Relaxed structures from a DFT study of SiMe3(NMe2) adsorbed on fluorinated rutile SnO2(110), with 4.7 terminal F and 4.7 bridging F per nm²

They can include metastable forms and reference structures, such as a clean host or a free molecule. Learned potentials proposed many of the starting structures, and made any amorphous part.

A slab (C5F24H15NO84SiSn48), relaxed in r2SCAN+rVV10 with the first 78 atoms held:
178
Lattice="11.7086 0 0 4.0184 10.9974 0 0 0 35" pbc="T T F"
F 2.622 1.834 5.001
F 5.241 3.667 5.001
F 7.865 5.499 5.001
F 10.487 7.33 5.001
F 13.108 9.16 5.001
F 4.019 10.996 5
F 7.162 0.92 5.77
F 9.783 2.751 5.77
F 12.404 4.586 5.769
F 3.317 6.419 5.77
F 5.939 8.251 5.77
F 8.559 10.085 5.769
Sn 11.705 0.003 6.897
Sn 2.618 1.837 6.897
Sn 5.239 3.67 6.898
Sn 7.86 5.502 6.898
Sn 10.481 7.336 6.897
Sn 13.102 9.168 6.897
O 9.626 0.186 7.003
O 4.697 1.655 7.011
O 12.247 2.019 7.004
O 7.318 3.487 7.01
O 3.159 3.853 7.006
O 9.939 5.321 7.011
O 5.781 5.686 7.006
O 12.559 7.154 7.012
O 8.402 7.519 7.005
O 3.473 8.987 7.01
O 11.023 9.352 7.005
O 6.094 10.82 7.011
Sn 5.851 0.004 7.1
Sn 8.472 1.837 7.101
Sn 11.093 3.67 7.098
Sn 13.714 5.503 7.1
Sn 4.627 7.336 7.1
Sn 7.248 9.169 7.099
O 7.161 0.921 8.353
O 9.782 2.755 8.352
O 12.402 4.587 8.352
O 3.316 6.42 8.352
O 5.937 8.254 8.352
O 8.558 10.087 8.352
O 11.704 0.006 8.982
O 2.617 1.838 8.983
O 5.239 3.671 8.984
O 7.86 5.503 8.984
O 10.481 7.336 8.983
O 13.102 9.17 8.983
Sn 1.308 0.92 10.277
Sn 3.929 2.753 10.277
Sn 6.55 4.586 10.278
Sn 9.171 6.419 10.278
Sn 11.792 8.252 10.277
Sn 14.413 10.085 10.277
O 9.217 0.771 10.363
Sn 7.162 0.921 10.416
O 5.106 1.071 10.364
O 11.839 2.604 10.364
Sn 9.783 2.753 10.415
O 7.727 2.903 10.363
O 2.751 4.437 10.364
Sn 12.404 4.586 10.414
O 10.348 4.736 10.364
O 5.373 6.27 10.362
Sn 3.317 6.42 10.415
O 12.969 6.569 10.362
O 7.994 8.103 10.363
Sn 5.938 8.252 10.415
O 3.882 8.402 10.363
O 10.614 9.936 10.362
Sn 8.559 10.085 10.415
O 6.503 10.235 10.362
O 11.706 0.004 11.594
O 2.618 1.837 11.595
O 5.239 3.671 11.595
O 7.86 5.504 11.595
O 10.482 7.336 11.595
O 13.102 9.169 11.594
O 7.162 0.922 12.462
O 9.782 2.752 12.461
O 12.404 4.586 12.46
O 3.317 6.42 12.461
O 5.936 8.254 12.461
O 8.557 10.087 12.461
Sn 11.704 0.004 13.626
Sn 2.618 1.838 13.626
Sn 5.24 3.672 13.628
Sn 7.86 5.504 13.63
Sn 10.481 7.336 13.63
Sn 13.101 9.169 13.628
O 9.648 0.153 13.703
O 4.674 1.69 13.705
O 12.271 1.986 13.706
O 7.295 3.522 13.703
O 3.184 3.82 13.705
O 9.915 5.354 13.704
O 5.805 5.654 13.703
O 12.536 7.186 13.703
O 8.425 7.486 13.704
O 3.448 9.019 13.703
O 11.045 9.318 13.703
O 6.07 10.854 13.706
Sn 5.851 0.005 13.772
Sn 8.472 1.838 13.775
Sn 11.092 3.67 13.771
Sn 13.715 5.504 13.771
Sn 4.626 7.337 13.775
Sn 7.247 9.169 13.772
O 7.159 0.923 15.084
O 9.782 2.755 15.082
O 12.403 4.587 15.078
O 3.317 6.418 15.083
O 5.937 8.254 15.083
O 8.558 10.087 15.08
O 11.7 0.001 15.701
O 2.621 1.84 15.701
O 5.245 3.675 15.707
O 7.86 5.504 15.709
O 10.479 7.336 15.708
O 13.097 9.166 15.706
Sn 1.305 0.921 16.93
Sn 3.932 2.758 16.939
Sn 14.408 10.083 16.945
Sn 6.552 4.59 16.956
Sn 9.17 6.42 16.953
Sn 11.789 8.252 16.953
O 9.239 0.739 17.073
O 5.082 1.105 17.086
O 11.864 2.571 17.077
O 7.706 2.938 17.091
O 2.774 4.405 17.081
Sn 12.402 4.589 17.15
O 10.324 4.768 17.084
O 5.397 6.241 17.09
O 12.944 6.6 17.083
O 8.013 8.072 17.084
O 3.857 8.434 17.075
O 10.633 9.903 17.083
O 6.479 10.273 17.077
Sn 7.162 0.921 17.16
Sn 9.782 2.753 17.159
Sn 3.316 6.421 17.16
Sn 5.935 8.254 17.16
Sn 8.559 10.084 17.152
F 11.703 0.003 18.293
F 2.62 1.844 18.292
F 5.235 3.672 18.3
F 7.862 5.505 18.302
F 10.479 7.335 18.299
F 13.1 9.169 18.296
F 7.168 0.915 19.071
F 9.829 2.727 19.073
F 12.409 4.552 19.066
F 3.314 6.415 19.07
F 5.926 8.309 19.073
F 8.524 10.099 19.067
H 12.248 2.093 19.832
H 6.195 10.803 19.869
H 4.751 1.428 20.087
H 2.787 4.162 20.287
C 12.311 1.926 20.923
C 6.016 10.939 20.951
H 11.471 1.276 21.181
C 4.787 1.551 21.169
H 5.109 10.377 21.188
N 1.853 1.329 21.284
H 5.629 2.212 21.391
H 12.188 2.907 21.377
C 2.983 4.05 21.354
H 6.877 10.496 21.448
H 5.025 0.57 21.584
H 3.889 4.619 21.576
Si 3.237 2.289 21.873
H 2.159 4.536 21.88
C 3.224 2.129 23.738
H 3.326 1.087 24.048
H 2.304 2.53 24.166
H 4.066 2.69 24.152

A slab (C5F24H15NO84SiSn48), relaxed in r2SCAN+rVV10 with the first 78 atoms held:
178
Lattice="11.7086 0 0 4.0184 10.9974 0 0 0 35" pbc="T T F"
F 2.622 1.834 5.001
F 5.241 3.667 5.001
F 7.865 5.499 5.001
F 10.487 7.33 5.001
F 13.108 9.16 5.001
F 4.019 10.996 5
F 7.162 0.92 5.77
F 9.783 2.751 5.77
F 12.404 4.586 5.769
F 3.317 6.419 5.77
F 5.939 8.251 5.77
F 8.559 10.085 5.769
Sn 11.705 0.003 6.897
Sn 2.618 1.837 6.897
Sn 5.239 3.67 6.898
Sn 7.86 5.502 6.898
Sn 10.481 7.336 6.897
Sn 13.102 9.168 6.897
O 9.626 0.186 7.003
O 4.697 1.655 7.011
O 12.247 2.019 7.004
O 7.318 3.487 7.01
O 3.159 3.853 7.006
O 9.939 5.321 7.011
O 5.781 5.686 7.006
O 12.559 7.154 7.012
O 8.402 7.519 7.005
O 3.473 8.987 7.01
O 11.023 9.352 7.005
O 6.094 10.82 7.011
Sn 5.851 0.004 7.1
Sn 8.472 1.837 7.101
Sn 11.093 3.67 7.098
Sn 13.714 5.503 7.1
Sn 4.627 7.336 7.1
Sn 7.248 9.169 7.099
O 7.161 0.921 8.353
O 9.782 2.755 8.352
O 12.402 4.587 8.352
O 3.316 6.42 8.352
O 5.937 8.254 8.352
O 8.558 10.087 8.352
O 11.704 0.006 8.982
O 2.617 1.838 8.983
O 5.239 3.671 8.984
O 7.86 5.503 8.984
O 10.481 7.336 8.983
O 13.102 9.17 8.983
Sn 1.308 0.92 10.277
Sn 3.929 2.753 10.277
Sn 6.55 4.586 10.278
Sn 9.171 6.419 10.278
Sn 11.792 8.252 10.277
Sn 14.413 10.085 10.277
O 9.217 0.771 10.363
Sn 7.162 0.921 10.416
O 5.106 1.071 10.364
O 11.839 2.604 10.364
Sn 9.783 2.753 10.415
O 7.727 2.903 10.363
O 2.751 4.437 10.364
Sn 12.404 4.586 10.414
O 10.348 4.736 10.364
O 5.373 6.27 10.362
Sn 3.317 6.42 10.415
O 12.969 6.569 10.362
O 7.994 8.103 10.363
Sn 5.938 8.252 10.415
O 3.882 8.402 10.363
O 10.614 9.936 10.362
Sn 8.559 10.085 10.415
O 6.503 10.235 10.362
O 11.706 0.004 11.594
O 2.618 1.837 11.595
O 5.239 3.671 11.595
O 7.86 5.504 11.595
O 10.482 7.336 11.595
O 13.102 9.169 11.594
O 7.16 0.922 12.462
O 9.781 2.756 12.461
O 12.403 4.59 12.461
O 3.316 6.42 12.461
O 5.938 8.252 12.461
O 8.559 10.086 12.462
Sn 11.705 0.006 13.629
Sn 2.617 1.838 13.63
Sn 5.236 3.67 13.628
Sn 7.859 5.504 13.626
Sn 10.482 7.338 13.626
Sn 13.103 9.171 13.628
O 9.649 0.156 13.702
O 4.672 1.688 13.704
O 12.27 1.988 13.703
O 7.293 3.522 13.706
O 3.182 3.82 13.703
O 9.915 5.356 13.707
O 5.803 5.652 13.705
O 12.538 7.189 13.704
O 8.426 7.486 13.705
O 3.45 9.021 13.703
O 11.048 9.32 13.703
O 6.07 10.854 13.705
Sn 5.851 0.005 13.775
Sn 8.471 1.838 13.772
Sn 11.093 3.672 13.771
Sn 13.714 5.505 13.774
Sn 4.626 7.337 13.772
Sn 7.248 9.17 13.772
O 7.16 0.924 15.084
O 9.782 2.756 15.079
O 12.403 4.587 15.082
O 3.318 6.419 15.084
O 5.938 8.252 15.08
O 8.558 10.085 15.083
O 11.704 0.008 15.708
O 2.616 1.84 15.709
O 5.23 3.669 15.707
O 7.855 5.504 15.702
O 10.484 7.343 15.701
O 13.106 9.175 15.706
Sn 6.543 4.585 16.939
Sn 9.171 6.423 16.929
Sn 11.795 8.259 16.946
Sn 1.306 0.923 16.952
Sn 3.924 2.754 16.957
Sn 14.414 10.09 16.954
O 9.241 0.744 17.085
O 5.079 1.103 17.089
O 11.86 2.576 17.085
O 7.702 2.939 17.08
O 2.77 4.406 17.092
O 10.32 4.773 17.078
O 5.394 6.239 17.088
O 12.945 6.604 17.073
O 8.015 8.068 17.081
O 3.861 8.438 17.082
O 10.637 9.907 17.078
O 6.481 10.269 17.082
Sn 7.16 0.923 17.161
Sn 9.782 2.754 17.15
Sn 12.402 4.591 17.159
Sn 3.313 6.423 17.16
Sn 5.935 8.257 17.152
Sn 8.559 10.087 17.16
F 11.706 0.008 18.299
F 2.614 1.838 18.302
F 5.242 3.672 18.3
F 7.856 5.5 18.291
F 10.481 7.34 18.293
F 13.103 9.172 18.297
F 7.161 0.933 19.072
F 9.775 2.793 19.066
F 12.357 4.617 19.073
F 3.308 6.431 19.071
F 5.969 8.246 19.068
F 8.566 10.038 19.074
H 9.927 5.223 19.816
H 8.281 7.56 19.852
H 5.734 5.896 20.082
H 7.714 3.196 20.326
C 9.89 5.44 20.9
C 8.498 7.431 20.928
H 10.732 6.105 21.11
H 9.415 7.989 21.131
C 5.709 5.814 21.169
N 8.645 6.046 21.269
C 7.522 3.324 21.392
H 10.03 4.48 21.393
H 4.867 5.165 21.423
H 5.481 6.811 21.548
H 7.656 7.883 21.451
H 6.618 2.756 21.627
H 8.351 2.851 21.922
Si 7.265 5.094 21.88
C 7.288 5.296 23.741
H 7.189 6.345 24.027
H 6.448 4.746 24.174
H 8.21 4.905 24.174

A slab (C5F24H15NO84SiSn48), relaxed in r2SCAN+rVV10 with the first 78 atoms held:
178
Lattice="11.7086 0 0 4.0184 10.9974 0 0 0 35" pbc="T T F"
F 2.622 1.834 5.001
F 5.241 3.667 5.001
F 7.865 5.499 5.001
F 10.487 7.33 5.001
F 13.108 9.16 5.001
F 4.019 10.996 5
F 7.162 0.92 5.77
F 9.783 2.751 5.77
F 12.404 4.586 5.769
F 3.317 6.419 5.77
F 5.939 8.251 5.77
F 8.559 10.085 5.769
Sn 11.705 0.003 6.897
Sn 2.618 1.837 6.897
Sn 5.239 3.67 6.898
Sn 7.86 5.502 6.898
Sn 10.481 7.336 6.897
Sn 13.102 9.168 6.897
O 9.626 0.186 7.003
O 4.697 1.655 7.011
O 12.247 2.019 7.004
O 7.318 3.487 7.01
O 3.159 3.853 7.006
O 9.939 5.321 7.011
O 5.781 5.686 7.006
O 12.559 7.154 7.012
O 8.402 7.519 7.005
O 3.473 8.987 7.01
O 11.023 9.352 7.005
O 6.094 10.82 7.011
Sn 5.851 0.004 7.1
Sn 8.472 1.837 7.101
Sn 11.093 3.67 7.098
Sn 13.714 5.503 7.1
Sn 4.627 7.336 7.1
Sn 7.248 9.169 7.099
O 7.161 0.921 8.353
O 9.782 2.755 8.352
O 12.402 4.587 8.352
O 3.316 6.42 8.352
O 5.937 8.254 8.352
O 8.558 10.087 8.352
O 11.704 0.006 8.982
O 2.617 1.838 8.983
O 5.239 3.671 8.984
O 7.86 5.503 8.984
O 10.481 7.336 8.983
O 13.102 9.17 8.983
Sn 1.308 0.92 10.277
Sn 3.929 2.753 10.277
Sn 6.55 4.586 10.278
Sn 9.171 6.419 10.278
Sn 11.792 8.252 10.277
Sn 14.413 10.085 10.277
O 9.217 0.771 10.363
Sn 7.162 0.921 10.416
O 5.106 1.071 10.364
O 11.839 2.604 10.364
Sn 9.783 2.753 10.415
O 7.727 2.903 10.363
O 2.751 4.437 10.364
Sn 12.404 4.586 10.414
O 10.348 4.736 10.364
O 5.373 6.27 10.362
Sn 3.317 6.42 10.415
O 12.969 6.569 10.362
O 7.994 8.103 10.363
Sn 5.938 8.252 10.415
O 3.882 8.402 10.363
O 10.614 9.936 10.362
Sn 8.559 10.085 10.415
O 6.503 10.235 10.362
O 11.706 0.004 11.594
O 2.618 1.837 11.595
O 5.239 3.671 11.595
O 7.86 5.504 11.595
O 10.482 7.336 11.595
O 13.102 9.169 11.594
O 7.162 0.921 12.463
O 9.783 2.753 12.463
O 12.403 4.584 12.461
O 3.318 6.417 12.459
O 5.941 8.252 12.46
O 8.559 10.085 12.462
Sn 11.706 0.004 13.629
Sn 2.618 1.836 13.628
Sn 5.24 3.67 13.626
Sn 7.862 5.503 13.628
Sn 10.482 7.336 13.63
Sn 13.103 9.169 13.628
O 9.65 0.153 13.706
O 4.674 1.688 13.705
O 12.271 1.986 13.704
O 7.296 3.522 13.705
O 3.184 3.818 13.707
O 9.918 5.354 13.703
O 5.806 5.652 13.708
O 12.538 7.186 13.702
O 8.427 7.485 13.705
O 3.451 9.02 13.701
O 11.047 9.318 13.706
O 6.071 10.851 13.703
Sn 5.851 0.004 13.773
Sn 8.473 1.838 13.774
Sn 11.094 3.67 13.775
Sn 13.713 5.501 13.768
Sn 4.63 7.337 13.767
Sn 7.25 9.169 13.775
O 7.159 0.925 15.082
O 9.781 2.757 15.085
O 12.406 4.585 15.083
O 3.317 6.421 15.071
O 5.938 8.251 15.082
O 8.558 10.089 15.084
O 11.708 0.003 15.707
O 2.617 1.83 15.706
O 5.243 3.665 15.704
O 7.868 5.501 15.707
O 10.483 7.334 15.707
O 13.107 9.165 15.706
Sn 3.928 2.751 16.939
Sn 6.553 4.586 16.939
Sn 11.793 8.253 16.949
Sn 14.414 10.086 16.949
Sn 1.307 0.917 16.954
Sn 9.176 6.418 16.954
O 9.241 0.739 17.076
O 5.083 1.103 17.094
O 11.864 2.57 17.08
O 7.703 2.936 17.089
O 2.783 4.407 17.076
O 10.332 4.769 17.096
O 5.392 6.231 17.084
Sn 3.312 6.426 17.134
O 12.945 6.599 17.077
O 8.016 8.066 17.073
O 3.863 8.435 17.077
O 10.64 9.904 17.074
O 6.481 10.264 17.093
Sn 7.165 0.918 17.155
Sn 9.786 2.752 17.161
Sn 12.409 4.583 17.162
Sn 5.94 8.25 17.158
Sn 8.562 10.08 17.16
F 11.704 0.002 18.299
F 2.618 1.847 18.298
F 5.237 3.673 18.298
F 7.855 5.502 18.302
F 10.484 7.339 18.298
F 13.105 9.167 18.295
F 7.165 0.923 19.07
F 9.78 2.755 19.072
F 12.474 4.568 19.076
F 3.305 6.434 19.053
F 5.939 8.198 19.072
F 8.57 10.056 19.07
H 5.345 5.818 19.876
H 4.867 1.577 19.98
H 3.079 4.461 20.322
H 7.614 3.235 20.351
C 5.585 5.616 20.933
H 6.66 5.501 21.042
C 4.765 1.544 21.064
H 3.704 1.517 21.316
H 5.205 0.592 21.373
C 7.464 3.036 21.413
C 3.451 4.54 21.358
N 4.885 4.459 21.402
H 5.25 6.519 21.456
H 7.934 2.067 21.599
H 3.104 5.513 21.717
Si 5.677 2.938 21.885
H 2.998 3.741 21.943
H 8.013 3.786 21.987
C 5.468 2.824 23.744
H 4.415 2.83 24.032
H 5.906 1.887 24.096
H 5.97 3.648 24.253

A slab (C5F24H15NO84SiSn48), relaxed in r2SCAN+rVV10 with the first 78 atoms held:
178
Lattice="11.7086 0 0 4.0184 10.9974 0 0 0 35" pbc="T T F"
F 2.622 1.834 5.001
F 5.241 3.667 5.001
F 7.865 5.499 5.001
F 10.487 7.33 5.001
F 13.108 9.16 5.001
F 4.019 10.996 5
F 7.162 0.92 5.77
F 9.783 2.751 5.77
F 12.404 4.586 5.769
F 3.317 6.419 5.77
F 5.939 8.251 5.77
F 8.559 10.085 5.769
Sn 11.705 0.003 6.897
Sn 2.618 1.837 6.897
Sn 5.239 3.67 6.898
Sn 7.86 5.502 6.898
Sn 10.481 7.336 6.897
Sn 13.102 9.168 6.897
O 9.626 0.186 7.003
O 4.697 1.655 7.011
O 12.247 2.019 7.004
O 7.318 3.487 7.01
O 3.159 3.853 7.006
O 9.939 5.321 7.011
O 5.781 5.686 7.006
O 12.559 7.154 7.012
O 8.402 7.519 7.005
O 3.473 8.987 7.01
O 11.023 9.352 7.005
O 6.094 10.82 7.011
Sn 5.851 0.004 7.1
Sn 8.472 1.837 7.101
Sn 11.093 3.67 7.098
Sn 13.714 5.503 7.1
Sn 4.627 7.336 7.1
Sn 7.248 9.169 7.099
O 7.161 0.921 8.353
O 9.782 2.755 8.352
O 12.402 4.587 8.352
O 3.316 6.42 8.352
O 5.937 8.254 8.352
O 8.558 10.087 8.352
O 11.704 0.006 8.982
O 2.617 1.838 8.983
O 5.239 3.671 8.984
O 7.86 5.503 8.984
O 10.481 7.336 8.983
O 13.102 9.17 8.983
Sn 1.308 0.92 10.277
Sn 3.929 2.753 10.277
Sn 6.55 4.586 10.278
Sn 9.171 6.419 10.278
Sn 11.792 8.252 10.277
Sn 14.413 10.085 10.277
O 9.217 0.771 10.363
Sn 7.162 0.921 10.416
O 5.106 1.071 10.364
O 11.839 2.604 10.364
Sn 9.783 2.753 10.415
O 7.727 2.903 10.363
O 2.751 4.437 10.364
Sn 12.404 4.586 10.414
O 10.348 4.736 10.364
O 5.373 6.27 10.362
Sn 3.317 6.42 10.415
O 12.969 6.569 10.362
O 7.994 8.103 10.363
Sn 5.938 8.252 10.415
O 3.882 8.402 10.363
O 10.614 9.936 10.362
Sn 8.559 10.085 10.415
O 6.503 10.235 10.362
O 11.706 0.004 11.594
O 2.618 1.837 11.595
O 5.239 3.671 11.595
O 7.86 5.504 11.595
O 10.482 7.336 11.595
O 13.102 9.169 11.594
O 9.791 2.759 12.444
O 7.143 0.907 12.453
O 12.425 4.601 12.465
O 3.319 6.421 12.477
O 5.938 8.253 12.477
O 8.547 10.077 12.474
Sn 11.708 0.005 13.628
Sn 2.619 1.837 13.636
Sn 5.237 3.67 13.63
Sn 7.861 5.505 13.629
Sn 10.482 7.337 13.636
Sn 13.102 9.166 13.63
O 9.647 0.156 13.716
O 4.674 1.685 13.731
Sn 8.464 1.831 13.704
O 12.271 1.99 13.722
O 7.297 3.517 13.716
Sn 11.113 3.684 13.732
O 3.182 3.818 13.741
O 9.92 5.353 13.721
O 5.808 5.649 13.748
O 12.536 7.186 13.74
O 8.428 7.485 13.743
O 3.448 9.023 13.747
O 11.045 9.319 13.731
O 6.071 10.854 13.742
Sn 2.013 5.508 13.8
Sn 4.629 7.337 13.791
Sn 7.245 9.166 13.8
Sn 9.854 10.991 13.769
O 9.78 2.752 15.019
O 7.171 0.927 15.065
O 12.386 4.574 15.12
O 3.316 6.419 15.122
O 5.94 8.254 15.12
O 8.571 10.093 15.133
O 11.693 0.037 15.732
O 2.615 1.841 15.747
O 5.249 3.643 15.733
O 7.887 5.479 15.733
O 10.484 7.33 15.747
O 13.081 9.186 15.733
Sn 1.311 0.912 16.986
Sn 9.779 2.75 17.008
Sn 3.927 2.758 16.988
Sn 6.538 4.604 16.953
Sn 9.164 6.425 16.986
Sn 11.796 8.248 16.987
Sn 14.426 10.068 16.952
Sn 7.17 0.925 17.093
O 2.763 4.401 17.149
O 5.393 6.242 17.121
O 12.94 6.592 17.149
O 8.021 8.076 17.146
O 3.863 8.43 17.121
O 6.488 10.269 17.147
O 9.244 0.755 17.151
O 5.126 1.119 17.207
O 11.813 2.555 17.216
O 7.721 2.932 17.153
Sn 12.405 4.586 17.198
O 10.294 4.728 17.216
Sn 3.318 6.419 17.2
Sn 5.939 8.253 17.199
O 10.668 9.937 17.207
Sn 8.561 10.086 17.215
F 5.263 3.676 18.346
F 13.117 9.189 18.345
F 11.678 0.006 18.354
F 2.609 1.842 18.355
F 7.853 5.476 18.355
F 10.484 7.325 18.355
F 12.32 4.527 19.137
F 3.306 6.412 19.119
F 5.938 8.252 19.117
F 8.62 10.127 19.139
F 7.479 1.136 19.212
F 9.462 2.525 19.249
H 11.594 2.585 20.294
H 6.917 3.68 20.33
H 10.253 4.504 20.295
H 13.71 10.738 20.329
Si 8.551 1.885 20.492
C 9.014 0.186 21.062
H 6.227 2.259 21.079
C 7.113 2.897 21.067
H 12.134 10.565 21.066
C 11.345 2.37 21.329
C 9.962 4.343 21.329
H 11.387 1.299 21.517
H 8.97 4.747 21.515
N 9.979 2.883 21.635
H 9.491 0.117 22.036
H 12.069 2.882 21.965
H 7.214 3.374 22.038
H 10.689 4.849 21.969
C 9.736 2.713 23.084
H 9.779 1.66 23.349
H 8.761 3.114 23.35
H 10.504 3.25 23.645

A slab (C5F24H15NO84SiSn48), relaxed in r2SCAN+rVV10 with the first 78 atoms held:
178
Lattice="11.7086 0 0 4.0184 10.9974 0 0 0 35" pbc="T T F"
F 2.622 1.834 5.001
F 5.241 3.667 5.001
F 7.865 5.499 5.001
F 10.487 7.33 5.001
F 13.108 9.16 5.001
F 4.019 10.996 5
F 7.162 0.92 5.77
F 9.783 2.751 5.77
F 12.404 4.586 5.769
F 3.317 6.419 5.77
F 5.939 8.251 5.77
F 8.559 10.085 5.769
Sn 11.705 0.003 6.897
Sn 2.618 1.837 6.897
Sn 5.239 3.67 6.898
Sn 7.86 5.502 6.898
Sn 10.481 7.336 6.897
Sn 13.102 9.168 6.897
O 9.626 0.186 7.003
O 4.697 1.655 7.011
O 12.247 2.019 7.004
O 7.318 3.487 7.01
O 3.159 3.853 7.006
O 9.939 5.321 7.011
O 5.781 5.686 7.006
O 12.559 7.154 7.012
O 8.402 7.519 7.005
O 3.473 8.987 7.01
O 11.023 9.352 7.005
O 6.094 10.82 7.011
Sn 5.851 0.004 7.1
Sn 8.472 1.837 7.101
Sn 11.093 3.67 7.098
Sn 13.714 5.503 7.1
Sn 4.627 7.336 7.1
Sn 7.248 9.169 7.099
O 7.161 0.921 8.353
O 9.782 2.755 8.352
O 12.402 4.587 8.352
O 3.316 6.42 8.352
O 5.937 8.254 8.352
O 8.558 10.087 8.352
O 11.704 0.006 8.982
O 2.617 1.838 8.983
O 5.239 3.671 8.984
O 7.86 5.503 8.984
O 10.481 7.336 8.983
O 13.102 9.17 8.983
Sn 1.308 0.92 10.277
Sn 3.929 2.753 10.277
Sn 6.55 4.586 10.278
Sn 9.171 6.419 10.278
Sn 11.792 8.252 10.277
Sn 14.413 10.085 10.277
O 9.217 0.771 10.363
Sn 7.162 0.921 10.416
O 5.106 1.071 10.364
O 11.839 2.604 10.364
Sn 9.783 2.753 10.415
O 7.727 2.903 10.363
O 2.751 4.437 10.364
Sn 12.404 4.586 10.414
O 10.348 4.736 10.364
O 5.373 6.27 10.362
Sn 3.317 6.42 10.415
O 12.969 6.569 10.362
O 7.994 8.103 10.363
Sn 5.938 8.252 10.415
O 3.882 8.402 10.363
O 10.614 9.936 10.362
Sn 8.559 10.085 10.415
O 6.503 10.235 10.362
O 11.706 0.004 11.594
O 2.618 1.837 11.595
O 5.239 3.671 11.595
O 7.86 5.504 11.595
O 10.482 7.336 11.595
O 13.102 9.169 11.594
O 7.16 0.92 12.466
O 9.781 2.757 12.464
O 12.404 4.59 12.465
O 3.316 6.418 12.466
O 5.94 8.25 12.464
O 8.562 10.084 12.466
Sn 11.706 0.005 13.629
Sn 2.617 1.837 13.63
Sn 5.236 3.668 13.627
Sn 7.859 5.502 13.621
Sn 10.484 7.338 13.623
Sn 13.105 9.171 13.627
O 9.651 0.155 13.713
O 4.673 1.687 13.714
O 12.27 1.987 13.715
O 7.292 3.52 13.716
O 3.182 3.819 13.714
O 9.915 5.356 13.719
O 5.803 5.65 13.716
O 12.54 7.189 13.714
O 8.427 7.484 13.72
O 3.452 9.02 13.713
O 11.049 9.32 13.714
O 6.071 10.852 13.715
Sn 5.851 0.004 13.779
Sn 8.471 1.837 13.772
Sn 11.095 3.672 13.771
Sn 13.715 5.503 13.778
Sn 4.626 7.335 13.772
Sn 7.25 9.169 13.772
O 7.162 0.924 15.096
O 9.782 2.754 15.086
O 12.403 4.587 15.093
O 3.319 6.418 15.095
O 5.938 8.251 15.086
O 8.558 10.084 15.094
O 11.707 0.005 15.717
O 2.617 1.836 15.719
O 5.229 3.663 15.715
O 7.853 5.498 15.706
O 10.492 7.343 15.706
O 13.111 9.175 15.714
Sn 6.543 4.582 16.938
Sn 9.173 6.421 16.914
Sn 11.8 8.258 16.947
Sn 1.307 0.921 16.958
Sn 3.923 2.75 16.964
Sn 14.417 10.088 16.961
O 9.243 0.744 17.11
O 5.08 1.098 17.116
O 11.859 2.575 17.11
Sn 9.784 2.752 17.148
O 7.704 2.939 17.109
O 2.769 4.403 17.116
O 10.318 4.772 17.095
O 5.399 6.236 17.108
O 12.946 6.603 17.1
O 8.017 8.063 17.095
Sn 5.936 8.254 17.148
O 3.865 8.435 17.11
O 10.639 9.902 17.1
O 6.483 10.264 17.11
Sn 7.162 0.919 17.168
Sn 12.403 4.589 17.166
Sn 3.315 6.42 17.168
Sn 8.561 10.083 17.166
F 11.708 0.006 18.315
F 2.614 1.834 18.317
F 5.245 3.674 18.317
F 7.864 5.506 18.312
F 10.474 7.331 18.303
F 13.103 9.169 18.311
F 7.163 0.931 19.087
F 9.772 2.815 19.079
F 12.339 4.627 19.09
F 3.327 6.417 19.086
F 5.992 8.22 19.079
F 8.574 10.011 19.09
H 9.835 4.71 19.982
H 7.792 7.628 19.983
H 7.481 3.248 20.078
H 5.614 5.926 20.082
H 10.708 6.16 20.563
H 9.453 7.952 20.562
C 9.933 5.438 20.803
C 8.51 7.471 20.803
N 8.668 6.067 21.058
C 7.488 3.348 21.163
C 5.71 5.893 21.168
H 6.654 2.747 21.538
H 8.413 2.887 21.514
H 4.859 5.314 21.539
H 5.595 6.918 21.523
H 10.223 4.83 21.668
Si 7.266 5.086 21.734
H 8.039 7.952 21.668
C 7.543 5.275 23.572
H 8.505 4.864 23.886
H 7.489 6.318 23.889
H 6.76 4.726 24.101
